Relaxed structures: C2/m AlNbO4(110) on Ama2 Sr2SnS4(100)

2 cells of AlNbO4(110) on 2 of Sr2SnS4(100), with [1-12] along [001]; the film is strained by +0.5% and −4.7% in the plane and +1.4% along its normal. The learned potential PET-MAD placed the film on the substrate, for up to three pairs of terminations. DFT then relaxed up to 6 Å on each side of the interface, with the rest of the substrate held and the rest of the film rigid, and the same atoms of each slab alone.

The interface (24 Al, 24 Nb, 96 O, 32 S, 8 Sn and 16 Sr atoms), relaxed in r2SCAN+rVV10:
200
Lattice="4.1895 5.9473 0 -8.4424 5.9473 0 0 0 56" pbc="T T F"
Sr -4.183 11.736 7.597
S 1.395 6.453 7.774
S -5.47 6.173 7.888
S -2.026 7.355 9.431
Sn -4.41 7.521 9.57
S 0.215 1.629 9.715
Sn -2.212 1.814 9.691
S -2.569 4.146 9.664
S -4.806 9.914 9.7
Sr 0.517 4.479 9.843
Sr -5.493 4.103 10.098
S -5.092 6.593 11.705
S 1.192 6.664 11.698
Sr -2.135 6.019 12.133
Sr 0.012 0.019 12.169
S -0.506 3.337 12.73
S -2.632 9.284 12.73
Sr -2.451 2.074 14.68
Sn -5.993 4.462 14.68
Sn 0.323 4.461 14.68
S -3.642 4.895 14.68
S 2.674 4.895 14.68
S -7.079 6.631 14.68
S -0.763 6.631 14.68
Sr -4.577 8.021 14.68
S -0.506 3.337 16.63
S -2.632 9.284 16.63
Sr -2.129 5.944 17.179
Sr 4.187 5.943 17.179
S -5.13 6.594 17.727
S 1.186 6.594 17.727
S 0.185 1.514 19.677
Sn -2.224 1.807 19.677
S -2.607 4.166 19.677
Sr -5.664 4.338 19.677
Sr 0.652 4.338 19.677
S -1.941 7.461 19.677
Sn -4.35 7.754 19.677
S -4.733 10.113 19.677
S -5.12 6.592 21.636
S 1.193 6.58 21.632
Sr -8.325 5.996 22.213
Sr -2.026 5.979 22.207
S -0.459 3.317 22.591
S -2.607 9.301 22.596
Sr -4.638 8.029 24.424
Sr -2.393 1.838 24.498
Sn 0.439 4.42 24.52
S -3.621 4.693 24.453
Sn -5.987 4.454 24.571
S 2.755 4.855 24.6
S -0.73 6.492 24.917
S -7.021 6.556 24.933
S -0.436 3.015 26.263
S -2.544 8.9 26.28
Sr -2.461 5.113 27.082
O -4.407 6.943 27.836
O 1.836 7.019 27.792
O -4.078 3.158 28.131
O -0.104 5.411 28.22
O -6.219 9.037 28.159
O -6.337 5.413 28.264
Al -6.187 7.203 28.402
Al 0.131 7.22 28.41
Nb 0.352 3.663 28.612
Nb -1.853 9.625 28.573
O 0.445 1.496 28.721
O -1.705 7.403 28.679
Nb -1.3 1.023 29.332
O -1.408 3.225 29.273
O -3.521 9.147 29.376
Nb -3.436 7.017 29.452
O -3.075 5.223 29.553
O 3.177 5.216 29.571
Al -5.327 9.43 29.848
Al -3.214 3.47 29.878
O -5.454 7.508 30.062
O 0.852 7.516 30.057
O -5.116 3.71 30.335
O 1.178 3.735 30.355
O -1.249 1.342 31.387
O -3.408 7.26 31.42
O -3.03 3.45 31.743
O -5.167 9.388 31.741
Al 1.1 7.498 31.938
Al -5.254 7.5 31.963
O -5.366 5.745 32.189
O 0.961 5.753 32.197
Nb -5.086 3.995 32.291
Nb 1.23 4.006 32.313
O -7.014 7.771 32.437
O -0.697 7.761 32.425
O -0.442 3.491 32.949
O -2.574 9.427 32.924
Nb -0.252 1.294 33.085
Nb -2.379 7.241 33.085
O -2.092 5.493 33.212
O -4.218 11.44 33.212
Al -2.199 3.739 33.443
Al -4.326 9.686 33.443
O -2.281 1.863 33.645
O -4.408 7.81 33.645
O -4.067 3.965 33.977
O 2.249 3.965 33.977
O -0.181 1.647 35.022
O -2.308 7.595 35.022
O -1.966 3.751 35.357
O -4.092 9.698 35.357
Al -2.048 1.874 35.559
Al -4.175 7.821 35.559
O -4.281 6.067 35.789
O 2.035 6.067 35.789
Nb -3.994 4.32 35.913
Nb 2.322 4.319 35.913
O -5.93 8.08 36.061
O 0.386 8.08 36.061
O 0.653 3.806 36.558
O -1.473 9.754 36.558
Nb 0.843 1.621 36.704
Nb -1.284 7.568 36.704
O -7.313 5.82 36.831
O -0.997 5.819 36.831
Al -1.104 4.066 37.062
Al -3.231 10.013 37.062
O -1.186 2.189 37.264
O -3.313 8.137 37.264
O -2.972 4.292 37.596
O -5.098 10.239 37.596
O 0.914 1.974 38.641
O -1.212 7.921 38.641
O -0.871 4.078 38.976
O -2.997 10.025 38.976
Al -0.953 2.201 39.178
Al -3.079 8.148 39.178
O -3.186 6.394 39.408
O 3.13 6.394 39.408
Nb -2.899 4.646 39.531
Nb -5.025 10.594 39.531
O -2.708 2.46 39.68
O -4.835 8.407 39.68
O -4.568 4.133 40.177
O 1.748 4.133 40.177
Nb -6.505 7.895 40.323
Nb -0.189 7.895 40.323
O -6.218 6.147 40.449
O 0.098 6.146 40.449
Al -0.009 4.393 40.681
Al -2.135 10.34 40.681
O -0.091 2.516 40.883
O -2.217 8.464 40.883
O -1.877 4.619 41.215
O -4.003 10.566 41.215
O -6.433 8.248 42.26
O -0.117 8.248 42.26
O -6.092 4.405 42.595
O 0.224 4.405 42.595
Al 0.142 2.528 42.797
Al -1.984 8.475 42.797
O 0.036 0.774 43.027
O -2.091 6.721 43.027
Nb -1.804 4.973 43.15
Nb -3.93 10.921 43.15
O -1.613 2.787 43.299
O -3.74 8.734 43.299
O -3.481 4.433 43.802
O 2.835 4.433 43.802
Nb -5.414 8.2 43.874
Nb 0.902 8.2 43.874
O -5.101 6.46 43.993
O 1.215 6.46 43.993
Al -5.268 4.72 44.303
Al 1.048 4.72 44.303
O 0.991 2.829 44.507
O -1.136 8.776 44.507
O -0.798 4.957 44.846
O -2.924 10.904 44.846
O -3.205 2.458 45.843
O -5.331 8.405 45.843
O -4.99 4.724 46.176
O 1.326 4.724 46.176
Al 1.08 2.816 46.407
Al -1.046 8.764 46.407
O -7.441 7.02 46.663
O -1.125 7.02 46.663
O -0.663 3.127 46.906
Nb -7.05 5.282 46.933
Nb -0.734 5.282 46.933
O -2.789 9.074 46.906
Nb -2.408 2.597 47.492
Nb -4.534 8.544 47.492
O -2.428 4.742 47.743
O -4.554 10.69 47.743
Al -4.254 5.065 47.83
Al 2.062 5.065 47.83
O -4.226 3.177 48.051
O 2.09 3.177 48.051
O -4.076 6.885 48.092
O 2.24 6.885 48.092
O -5.975 5.26 48.408
O 0.341 5.26 48.408

The strained slab of C2/m AlNbO4(110) alone (24 Al, 24 Nb and 96 O atoms), relaxed in r2SCAN+rVV10:
144
Lattice="4.1895 5.9473 0 -8.4424 5.9473 0 0 0 33.6" pbc="T T F"
O -4.516 6.972 6.507
O 1.8 6.972 6.507
O -6.408 5.35 6.847
O -0.092 5.35 6.847
O -4.14 3.104 6.866
O 2.176 3.104 6.866
Al -6.234 7.167 7.089
Al 0.082 7.167 7.089
O 0.381 1.537 7.192
O -1.745 7.484 7.192
Nb 0.36 3.681 7.407
Nb -1.766 9.628 7.407
Nb -1.319 1.012 7.987
O -1.395 3.167 7.998
Nb -3.446 6.959 7.987
O -3.522 9.114 7.998
O -3.105 5.211 8.265
O 3.211 5.211 8.265
Al -3.142 3.469 8.507
Al -5.268 9.416 8.507
O -5.495 7.501 8.744
O 0.821 7.501 8.744
O -5.181 3.798 9.075
O 1.135 3.798 9.075
O -1.248 1.336 10.072
O -3.375 7.284 10.072
O -3.04 3.455 10.41
O -5.166 9.402 10.41
Al -5.216 7.511 10.614
Al 1.1 7.511 10.614
O -5.363 5.769 10.919
O 0.953 5.769 10.919
Nb -5.081 4.025 11.036
Nb 1.235 4.025 11.036
O -7.007 7.79 11.114
O -0.691 7.79 11.114
O -0.437 3.501 11.648
O -2.563 9.448 11.648
Nb -0.243 1.303 11.767
Nb -2.37 7.25 11.767
O -2.083 5.501 11.894
O -4.209 11.448 11.894
Al -2.19 3.748 12.125
Al -4.317 9.695 12.125
O -2.272 1.871 12.327
O -4.399 7.818 12.327
O -4.058 3.974 12.659
O 2.258 3.974 12.659
O -0.172 1.656 13.704
O -2.299 7.603 13.704
O -1.957 3.76 14.039
O -4.083 9.707 14.039
Al -2.039 1.882 14.241
Al -4.165 7.83 14.241
O -4.272 6.076 14.472
O 2.044 6.076 14.472
Nb -3.985 4.328 14.595
Nb 2.331 4.328 14.595
O -5.921 8.089 14.743
O 0.395 8.089 14.743
O 0.662 3.815 15.24
O -1.464 9.762 15.24
Nb 0.852 1.629 15.386
Nb -1.275 7.577 15.386
O -7.304 5.828 15.513
O -0.988 5.828 15.513
Al -1.095 4.075 15.744
Al -3.221 10.022 15.744
O -1.177 2.198 15.946
O -3.304 8.145 15.946
O -2.963 4.301 16.278
O -5.089 10.248 16.278
O 0.923 1.983 17.323
O -1.203 7.93 17.323
O -0.862 4.087 17.658
O -2.988 10.034 17.658
Al -0.944 2.209 17.86
Al -3.07 8.157 17.86
O -3.177 6.403 18.09
O 3.139 6.403 18.09
Nb -2.89 4.655 18.214
Nb -5.016 10.602 18.214
O -2.699 2.469 18.362
O -4.826 8.416 18.362
O -4.559 4.142 18.859
O 1.757 4.142 18.859
Nb -6.496 7.904 19.005
Nb -0.18 7.904 19.005
O -6.209 6.155 19.131
O 0.107 6.155 19.131
Al 0 4.402 19.363
Al -2.126 10.349 19.363
O -0.082 2.525 19.565
O -2.208 8.472 19.565
O -1.868 4.628 19.897
O -3.994 10.575 19.897
O -6.424 8.257 20.942
O -0.108 8.257 20.942
O -6.083 4.414 21.277
O 0.233 4.414 21.277
Al 0.151 2.536 21.479
Al -1.975 8.484 21.479
O 0.045 0.783 21.709
O -2.082 6.73 21.709
Nb -1.795 4.982 21.832
Nb -3.921 10.929 21.832
O -1.604 2.796 21.981
O -3.731 8.743 21.981
O -3.472 4.442 22.484
O 2.844 4.442 22.484
Nb -5.405 8.209 22.556
Nb 0.911 8.209 22.556
O -5.092 6.469 22.675
O 1.224 6.469 22.675
Al -5.259 4.729 22.985
Al 1.057 4.729 22.985
O 1 2.838 23.189
O -1.127 8.785 23.189
O -0.789 4.966 23.528
O -2.915 10.913 23.528
O -3.196 2.467 24.525
O -5.322 8.414 24.525
O -4.981 4.733 24.858
O 1.335 4.733 24.858
Al 1.089 2.825 25.09
Al -1.037 8.772 25.09
O -7.432 7.029 25.345
O -1.116 7.029 25.345
O -0.654 3.135 25.588
Nb -7.041 5.291 25.615
Nb -0.725 5.291 25.615
O -2.78 9.083 25.588
Nb -2.399 2.605 26.174
Nb -4.525 8.553 26.174
O -2.419 4.751 26.425
O -4.545 10.698 26.425
Al -4.245 5.074 26.512
Al 2.071 5.074 26.512
O -4.217 3.186 26.733
O 2.099 3.186 26.733
O -4.067 6.894 26.774
O 2.249 6.894 26.774
O -5.966 5.268 27.09
O 0.35 5.268 27.09
